Relaxed structures from a DFT study of an ordered monolayer of the alkene C10H20 (Ge-H* + R-CH=CH2 → Ge-CH2CH2R*, R = octyl) on Ge(100)-(2×1), with one H on each dimer atom; 3.13 molecules per nm², 1 per cell

They can include metastable forms, forms that only their symmetry keeps from distorting, and reference structures, such as a clean host or a free molecule. Many lattices were held, and may come from another functional. Learned potentials proposed many of the starting structures, and made any amorphous part.

A free molecule (10 C and 20 H atoms), relaxed in rev-vdW-DF2:
30
pbc="F F F"
C 0.234 0.644 -5.785
C 0.297 -0.275 -4.819
C -0.526 -0.267 -3.567
C 0.328 -0.157 -2.295
C -0.503 -0.176 -1.012
C 0.341 -0.063 0.257
C -0.488 -0.068 1.542
C 0.357 0.045 2.81
C -0.468 0.038 4.097
C 0.389 0.152 5.357
H 0.871 0.594 -6.67
H -0.463 1.485 -5.724
H 1.013 -1.102 -4.917
H -1.119 -1.2 -3.51
H -1.249 0.567 -3.603
H 0.921 0.774 -2.339
H 1.06 -0.986 -2.272
H -1.098 -1.109 -0.974
H -1.235 0.654 -1.039
H 1.068 -0.896 0.288
H 0.942 0.866 0.214
H -1.088 -0.997 1.585
H -1.215 0.765 1.511
H 0.958 0.974 2.768
H 1.085 -0.789 2.84
H -1.067 -0.89 4.138
H -1.196 0.869 4.066
H 1.104 -0.684 5.427
H 0.973 1.087 5.355
H -0.225 0.145 6.27

A free molecule (10 C and 20 H atoms), relaxed in rev-vdW-DF2:
30
pbc="F F F"
C -1.16 0.007 -5.172
C 0.155 0.008 -4.936
C 0.822 0.006 -3.591
C -0.103 0.002 -2.377
C 0.663 0.002 -1.054
C -0.245 -0.003 0.176
C 0.525 -0.002 1.497
C -0.377 -0.003 2.731
C 0.396 -0.008 4.05
C -0.515 -0.004 5.277
H -1.897 0.003 -4.366
H -1.549 0.009 -6.191
H 0.84 0.012 -5.793
H 1.497 0.883 -3.534
H 1.499 -0.87 -3.539
H -0.766 0.885 -2.415
H -0.764 -0.885 -2.418
H 1.325 0.888 -1.014
H 1.331 -0.88 -1.017
H -0.906 -0.891 0.139
H -0.914 0.878 0.141
H 1.189 0.884 1.531
H 1.191 -0.884 1.531
H -1.044 -0.886 2.696
H -1.042 0.881 2.7
H 1.056 -0.894 4.08
H 1.064 0.872 4.082
H 0.064 -0.01 6.213
H -1.173 -0.889 5.284
H -1.161 0.889 5.287

A slab (10 C, 14 Ge and 26 H atoms), relaxed in rev-vdW-DF2 with the first 8 atoms held:
50
Lattice="5.6567 -5.6567 0 2.8284 2.8284 0 0 0 42" pbc="T T F"
H 4.811 -3.675 1
H 6.503 -1.982 1
H 1.98 -0.848 1.007
H 3.677 0.848 1.007
Ge 5.657 -2.828 1.937
Ge 2.828 0 1.937
Ge 4.243 -1.414 3.352
Ge 1.414 1.414 3.352
Ge 2.849 -2.847 4.804
Ge 8.465 -2.81 4.796
Ge 1.414 -1.407 6.176
Ge 7.073 -1.423 6.323
Ge 2.828 0.007 7.583
Ge 5.671 -2.849 7.818
Ge 4.162 -1.366 9.138
Ge 1.5 1.336 9.191
Ge 5.112 0.506 10.416
Ge 0.544 -0.529 10.504
H 5.623 -3.576 11.9
H 5.467 0.122 11.88
H 6.987 -1.649 12.285
C 0.312 0.004 12.423
C 5.212 -4.338 12.593
H 1.342 0.08 12.82
H 2.65 2.003 12.96
H 4.803 -1.756 13.359
H 3.395 -2.676 13.879
C 5.252 -3.767 14.018
C 4.451 -2.468 14.133
H 6.305 -3.588 14.311
H 4.859 -4.516 14.732
H 4.069 0.207 14.765
H 2.637 -0.721 15.219
C 4.501 -1.784 15.498
C 3.676 -0.495 15.529
H 5.55 -1.558 15.768
H 3.294 2.199 16.155
H 4.128 -2.477 16.277
H 1.825 1.302 16.546
C 3.656 0.198 16.891
C 2.857 1.502 16.896
H 4.694 0.403 17.214
H 5.314 -4.279 17.509
H 3.236 -0.494 17.647
H 6.646 -2.296 17.962
C 7.702 -2.146 18.242
C 2.807 2.186 18.263
H 1.011 -0.472 18.618
H 2.344 1.502 18.997
H 4.891 -4.477 19.225

A slab (10 C, 14 Ge and 26 H atoms), relaxed in rev-vdW-DF2 with the first 8 atoms held:
50
Lattice="5.6567 -5.6567 0 2.8284 2.8284 0 0 0 42" pbc="T T F"
H 4.811 -3.675 1
H 6.503 -1.982 1
H 1.98 -0.848 1.007
H 3.677 0.848 1.007
Ge 5.657 -2.828 1.937
Ge 2.828 0 1.937
Ge 4.243 -1.414 3.352
Ge 1.414 1.414 3.352
Ge 5.635 -5.634 4.794
Ge 2.852 -2.852 4.807
Ge 1.411 -1.405 6.167
Ge 7.079 -1.425 6.336
Ge 2.819 0.016 7.569
Ge 5.664 -2.838 7.837
Ge 4.16 -1.322 9.127
Ge 1.502 1.325 9.195
Ge 2.348 -2.339 10.467
Ge 3.384 2.27 10.501
H 4.094 -3.261 12.02
H 2.971 2.683 11.953
C 3.032 -3.031 12.218
H 5.356 -1.166 12.391
H 3.381 -1.138 13.207
C 2.878 -2.1 13.417
H 4.639 0.981 13.564
H 5.503 -2.651 14.044
H 4.788 -4.263 14.066
C 4.833 -3.311 14.628
C 3.435 -2.688 14.727
H 5.56 -0.617 15.12
H 7.514 -3.596 15.328
H 3.458 -1.882 15.484
H 1.117 0.462 15.46
C 6.84 -4.208 15.959
C 5.456 -3.56 16.002
H 5.528 -2.595 16.541
H 4.775 -4.189 16.607
H 3.857 1.191 16.69
H 3.091 -0.385 16.896
C 3.174 0.621 17.349
C 1.797 1.284 17.351
H 7.526 -3.379 17.835
H 3.025 -2.535 18.034
H 1.108 0.693 17.984
H 5.057 -1.253 18.396
C 5.155 -0.206 18.726
C 3.797 0.496 18.74
H 3.903 1.505 19.18
H 3.103 -0.052 19.404
H 5.621 -0.214 19.724

A slab (10 C, 14 Ge and 26 H atoms), relaxed in rev-vdW-DF2 with the first 8 atoms held:
50
Lattice="5.6567 -5.6567 0 2.8284 2.8284 0 0 0 42" pbc="T T F"
H 4.811 -3.675 1
H 6.503 -1.982 1
H 1.98 -0.848 1.007
H 3.677 0.848 1.007
Ge 5.657 -2.828 1.937
Ge 2.828 0 1.937
Ge 4.243 -1.414 3.352
Ge 1.414 1.414 3.352
Ge 5.632 -5.633 4.805
Ge 2.85 -2.85 4.793
Ge 4.246 1.409 6.164
Ge 7.06 -1.406 6.332
Ge 2.839 -0.011 7.565
Ge 5.647 -2.823 7.833
Ge 1.49 1.317 9.127
Ge 4.153 -1.326 9.185
Ge 5.101 0.554 10.49
Ge 3.305 2.332 10.468
H 5.52 0.136 11.939
H 7.281 -2.332 12.066
C 5.513 -5.421 12.228
H 6.052 -4.468 12.357
H 2.2 1.283 13.356
H 3.888 1.76 13.482
C 2.859 2.164 13.45
H 4.25 -3.915 14.047
H 6.086 -2.451 14.571
C 8.238 -2.768 14.781
C 6.996 -1.872 14.821
H 6.286 -4.969 15.032
H 3.247 -2.146 15.445
H 2.514 2.135 15.588
H 4.812 -0.438 15.967
C 2.991 -2.889 16.227
C 6.839 -1.198 16.186
H 4.994 -3.623 16.494
H 2.372 -0.25 16.847
H 6.578 -1.957 16.95
H 3.844 1.578 17.369
C 2.951 -2.194 17.59
C 2.05 -0.962 17.633
H 3.981 -1.898 17.87
H 7.21 -3.931 18.211
H 5.456 -0.089 18.364
H 5.802 -4.852 18.78
C 2.049 -0.249 18.986
C 1.205 1.025 18.989
H 3.09 -0.007 19.267
H 1.679 -0.942 19.765
H 6.912 -4.109 19.957
